Relaxed structures: Fm-3m YH2(111) on Aem2 Ta3S2(010)

11 cells of YH2(111) on 3 of Ta3S2(010), with [21-3] along [101]; the film is strained by +2.0% and −3.7% in the plane and +0.4% along its normal. The learned potential PET-MAD placed the film on the substrate, for up to three pairs of terminations. DFT then relaxed up to 6 Å on each side of the interface, with the rest of the substrate held and the rest of the film rigid, and the same atoms of each slab alone.

The interface (88 H, 48 S, 72 Ta and 44 Y atoms), relaxed in r2SCAN+rVV10:
252
Lattice="5.6194 7.4763 0 -11.2388 7.4763 0 0 0 43.2" pbc="T T F"
S -5.023 6.31 7.595
S 0.596 6.31 7.595
S -7.83 8.636 7.596
S -2.211 8.636 7.596
S 3.409 8.636 7.596
S -5.023 13.786 7.595
S 0.696 3.051 8.882
S -2.116 4.421 8.88
Ta -7.041 6.739 8.909
Ta -1.421 6.739 8.909
Ta 4.198 6.739 8.909
Ta -9.85 8.211 8.908
Ta -4.231 8.211 8.908
Ta 1.389 8.211 8.908
S -4.923 10.528 8.882
S 0.696 10.528 8.882
S -7.735 11.898 8.88
S -2.116 11.898 8.88
Ta -1.424 2.107 9.815
Ta -4.231 5.37 9.815
Ta 1.388 5.369 9.815
Ta -7.043 9.583 9.815
Ta -1.424 9.583 9.815
Ta -4.231 12.846 9.815
Ta 1.304 2.588 11.238
Ta -7.127 4.886 11.237
Ta -1.508 4.886 11.237
Ta -4.316 10.064 11.238
Ta 1.303 10.064 11.238
Ta -7.127 12.363 11.237
Ta -5.67 7.438 11.285
Ta -0.05 7.438 11.285
Ta 5.569 7.438 11.285
Ta -8.479 7.513 11.288
Ta -2.86 7.513 11.288
Ta 2.759 7.513 11.288
Ta -1.373 2.099 12.683
Ta -4.182 5.378 12.683
Ta 1.437 5.377 12.683
Ta -6.992 9.575 12.683
Ta -1.373 9.575 12.683
Ta -4.182 12.854 12.683
S 0.707 3.11 13.555
S -2.103 4.367 13.555
S -4.912 10.586 13.555
S 0.707 10.586 13.555
S -7.722 11.843 13.555
S -2.103 11.843 13.555
Ta -7.031 6.694 13.697
Ta -1.412 6.694 13.697
Ta 4.208 6.694 13.697
Ta -9.841 8.258 13.697
Ta -4.221 8.258 13.697
Ta 1.398 8.258 13.697
S -4.923 6.187 14.858
S 0.696 6.187 14.858
S -7.733 8.766 14.858
S -2.114 8.766 14.858
S 3.506 8.766 14.858
S -4.923 13.663 14.858
S 0.696 1.29 16.252
S -7.733 6.187 16.252
S -2.114 6.187 16.252
S 3.506 6.187 16.252
S -4.923 8.766 16.252
S 0.696 8.766 16.252
Ta -9.841 6.694 17.413
Ta -4.221 6.694 17.413
Ta 1.398 6.694 17.413
Ta -7.031 8.258 17.413
Ta -1.411 8.258 17.413
Ta 4.208 8.258 17.413
S -2.103 3.11 17.555
S -4.912 4.367 17.555
S 0.707 4.367 17.555
S -7.722 10.586 17.555
S -2.103 10.586 17.555
S -4.912 11.843 17.555
Ta 1.437 2.099 18.427
Ta -6.992 5.378 18.427
Ta -1.372 5.378 18.427
Ta -4.182 9.575 18.427
Ta 1.437 9.575 18.427
Ta -6.992 12.854 18.427
Ta -0.021 0.037 19.842
Ta -8.452 7.445 19.831
Ta -2.822 7.441 19.809
Ta 2.802 7.438 19.842
Ta -5.641 7.512 19.814
Ta -0.003 7.517 19.82
Ta -1.531 2.606 19.909
Ta 1.306 4.848 19.908
Ta -4.333 4.854 19.898
Ta -7.127 10.11 19.892
Ta -1.506 10.09 19.891
Ta -4.338 12.358 19.901
Ta -1.385 5.311 21.229
Ta -4.21 9.638 21.232
Ta 1.393 2.147 21.291
Ta -7.041 5.349 21.305
Ta 1.415 9.601 21.326
Ta -7.023 12.825 21.335
Ta -4.188 6.707 22.134
Ta -6.989 8.234 22.134
Ta -9.827 6.727 22.207
Ta 1.459 6.738 22.162
Ta 4.23 8.213 22.217
Ta -1.386 8.254 22.16
S -2.139 3.064 22.346
S -4.967 4.399 22.319
S -2.145 10.547 22.313
S -7.76 10.56 22.285
S -4.937 11.886 22.323
S 0.662 4.42 22.35
S -2.124 6.253 23.32
S -4.94 8.686 23.349
S 0.678 1.227 23.54
S -7.768 6.319 23.573
S 3.403 6.267 23.68
S 0.638 8.668 23.686
H -8.841 10.286 25.024
H -1.694 11.49 25.039
H -3.783 4.796 25.129
H -5.299 10.904 25.099
H -0.214 5.493 25.193
H -2.772 8.247 25.238
H -1.275 2.09 25.253
Y 0.357 3.433 25.441
Y -5.815 5.49 25.515
Y -8.378 8.209 25.518
Y -3.703 12.29 25.529
Y -3.264 2.749 25.551
Y -7.298 11.623 25.628
H -9.895 6.822 25.682
Y 1.375 6.849 25.693
H -6.348 7.535 25.723
Y 4.951 7.536 25.655
Y -1.172 9.543 25.745
Y -2.276 6.188 25.872
Y -4.763 8.912 25.893
H -5.271 3.539 26.328
H 1.846 4.765 26.287
H 2.962 8.261 26.328
H -5.702 12.933 26.319
H 0.878 1.474 26.435
H -1.706 4.086 26.367
H -7.809 6.112 26.444
H -0.653 7.486 26.45
H -6.857 9.632 26.428
H -3.154 10.31 26.45
H -4.276 6.822 26.494
H 0.876 8.918 26.6
H 3.408 6.141 26.651
H -3.2 2.77 27.802
H 0.339 3.445 27.761
H -5.783 5.517 27.814
H -8.331 8.195 27.806
H -7.336 11.595 27.836
H -3.744 12.311 27.806
H 1.349 6.833 27.898
H 4.98 7.543 27.871
H -1.18 9.58 27.917
H -2.205 6.147 28.054
H -4.797 8.881 28.076
Y 0.895 1.445 28.663
Y -5.224 3.499 28.654
Y -1.654 4.114 28.665
Y 1.888 4.808 28.651
Y -7.783 6.157 28.66
Y -4.203 6.839 28.736
Y -0.648 7.529 28.709
Y 2.952 8.219 28.685
Y -6.806 9.619 28.696
Y -3.188 10.275 28.687
Y -5.732 12.942 28.669
H -1.106 2.091 29.398
H -3.648 4.806 29.423
H -0.083 5.499 29.413
H 3.484 6.181 29.4
H -9.796 6.869 29.381
H -6.243 7.56 29.4
H -2.638 8.241 29.448
H 0.947 8.925 29.401
H -8.794 10.28 29.408
H -5.202 10.95 29.427
H -1.594 11.627 29.409
H 0.921 1.433 30.894
H -5.209 3.471 30.894
H -1.633 4.151 30.894
H 1.943 4.831 30.894
H -7.763 6.19 30.894
H -4.187 6.87 30.894
H -0.611 7.549 30.894
H 2.965 8.229 30.894
H -6.742 9.588 30.894
H -3.166 10.268 30.894
H -5.72 12.987 30.894
Y -1.09 2.119 31.652
Y -3.644 4.838 31.652
Y -0.068 5.517 31.652
Y 3.508 6.197 31.652
Y -9.774 6.876 31.652
Y -6.198 7.556 31.652
Y -2.622 8.236 31.652
Y 0.954 8.915 31.652
Y -8.752 10.275 31.652
Y -5.176 10.954 31.652
Y -1.6 11.634 31.652
H -3.099 2.806 32.434
H 0.477 3.486 32.434
H -5.653 5.525 32.434
H -2.077 6.204 32.434
H 1.499 6.884 32.434
H 5.075 7.564 32.434
H -8.207 8.243 32.434
H -4.631 8.923 32.434
H -1.055 9.603 32.434
H -7.185 11.642 32.434
H -3.609 12.321 32.434
H -1.068 2.126 33.938
H -3.623 4.845 33.938
H -0.047 5.524 33.938
H 3.529 6.204 33.938
H -9.753 6.884 33.938
H -6.177 7.564 33.938
H -2.601 8.243 33.938
H 0.975 8.923 33.938
H -8.731 10.282 33.938
H -5.155 10.962 33.938
H -1.579 11.642 33.938
Y -3.073 2.812 34.628
Y 0.503 3.492 34.628
Y -5.627 5.531 34.628
Y -2.051 6.21 34.628
Y 1.525 6.89 34.628
Y 5.101 7.57 34.628
Y -8.181 8.249 34.628
Y -4.605 8.929 34.628
Y -1.029 9.609 34.628
Y -7.16 11.648 34.628
Y -3.584 12.327 34.628
H 1.039 1.462 35.57
H -5.091 3.501 35.57
H -1.515 4.181 35.57
H 2.061 4.86 35.57
H -7.645 6.22 35.57
H -4.069 6.899 35.57
H -0.493 7.579 35.57
H 3.083 8.259 35.57
H -6.624 9.618 35.57
H -3.048 10.298 35.57
H -5.602 13.016 35.57

The strained slab of Fm-3m YH2(111) alone (88 H and 44 Y atoms), relaxed in r2SCAN+rVV10:
132
Lattice="5.6194 7.4763 0 -11.2388 7.4763 0 0 0 24" pbc="T T F"
H -1.251 2.078 6.628
H -3.805 4.797 6.628
H -0.229 5.476 6.628
H 3.347 6.156 6.628
H -9.936 6.836 6.628
H -6.36 7.515 6.628
H -2.784 8.195 6.628
H 0.792 8.875 6.628
H -8.914 10.234 6.628
H -5.338 10.914 6.628
H -1.762 11.593 6.628
Y -3.271 2.763 7.589
Y 0.305 3.443 7.589
Y -5.825 5.482 7.589
Y -2.249 6.162 7.589
Y 1.327 6.841 7.589
Y 4.903 7.521 7.589
Y -8.379 8.2 7.589
Y -4.803 8.88 7.589
Y -1.227 9.56 7.589
Y -7.357 11.599 7.589
Y -3.781 12.279 7.589
H 0.859 1.415 8.221
H -1.695 4.134 8.221
H 1.881 4.813 8.221
H -7.825 6.173 8.221
H -4.249 6.853 8.221
H -0.673 7.532 8.221
H 2.903 8.212 8.221
H -6.803 9.571 8.221
H -3.227 10.251 8.221
H 0.349 10.93 8.221
H -5.782 12.969 8.221
H -3.234 2.772 9.745
H 0.342 3.451 9.745
H -5.788 5.49 9.745
H -2.212 6.17 9.745
H 1.364 6.849 9.745
H 4.94 7.529 9.745
H -8.342 8.209 9.745
H -4.766 8.889 9.745
H -1.191 9.568 9.745
H -7.321 11.607 9.745
H -3.745 12.287 9.745
Y 0.893 1.421 10.498
Y -1.661 4.139 10.498
Y 1.915 4.819 10.498
Y -7.791 6.178 10.498
Y -4.215 6.858 10.498
Y -0.639 7.537 10.498
Y 2.937 8.217 10.498
Y -6.769 9.576 10.498
Y -3.193 10.256 10.498
Y 0.383 10.936 10.498
Y -5.748 12.975 10.498
H -1.113 2.106 11.275
H -3.667 4.824 11.275
H -0.091 5.504 11.275
H 3.485 6.184 11.275
H -9.797 6.863 11.275
H -6.221 7.543 11.275
H -2.645 8.223 11.275
H 0.931 8.902 11.275
H -8.775 10.262 11.275
H -5.199 10.941 11.275
H -1.623 11.621 11.275
H 0.911 1.428 12.737
H -1.643 4.146 12.737
H 1.933 4.826 12.737
H -7.774 6.185 12.737
H -4.198 6.865 12.737
H -0.622 7.545 12.737
H 2.954 8.224 12.737
H -6.752 9.584 12.737
H -3.176 10.263 12.737
H 0.4 10.943 12.737
H -5.73 12.982 12.737
Y -1.1 2.114 13.496
Y -3.654 4.833 13.496
Y -0.078 5.512 13.496
Y 3.498 6.192 13.496
Y -9.784 6.872 13.496
Y -6.208 7.551 13.496
Y -2.632 8.231 13.496
Y 0.943 8.911 13.496
Y -8.763 10.27 13.496
Y -5.187 10.95 13.496
Y -1.611 11.629 13.496
H -3.109 2.801 14.277
H 0.467 3.481 14.277
H -5.663 5.52 14.277
H -2.087 6.2 14.277
H 1.489 6.879 14.277
H 5.065 7.559 14.277
H -8.217 8.239 14.277
H -4.641 8.918 14.277
H -1.065 9.598 14.277
H -7.196 11.637 14.277
H -3.62 12.316 14.277
H -1.079 2.121 15.781
H -3.633 4.84 15.781
H -0.057 5.52 15.781
H 3.519 6.199 15.781
H -9.763 6.879 15.781
H -6.187 7.559 15.781
H -2.611 8.238 15.781
H 0.965 8.918 15.781
H -8.742 10.277 15.781
H -5.166 10.957 15.781
H -1.59 11.637 15.781
Y -3.083 2.807 16.471
Y 0.493 3.487 16.471
Y -5.637 5.526 16.471
Y -2.061 6.205 16.471
Y 1.515 6.885 16.471
Y 5.091 7.565 16.471
Y -8.192 8.245 16.471
Y -4.616 8.924 16.471
Y -1.04 9.604 16.471
Y -7.17 11.643 16.471
Y -3.594 12.322 16.471
H 1.029 1.457 17.414
H -5.101 3.496 17.414
H -1.525 4.176 17.414
H 2.051 4.856 17.414
H -7.656 6.215 17.414
H -4.08 6.894 17.414
H -0.504 7.574 17.414
H 3.072 8.254 17.414
H -6.634 9.613 17.414
H -3.058 10.293 17.414
H -5.612 13.011 17.414
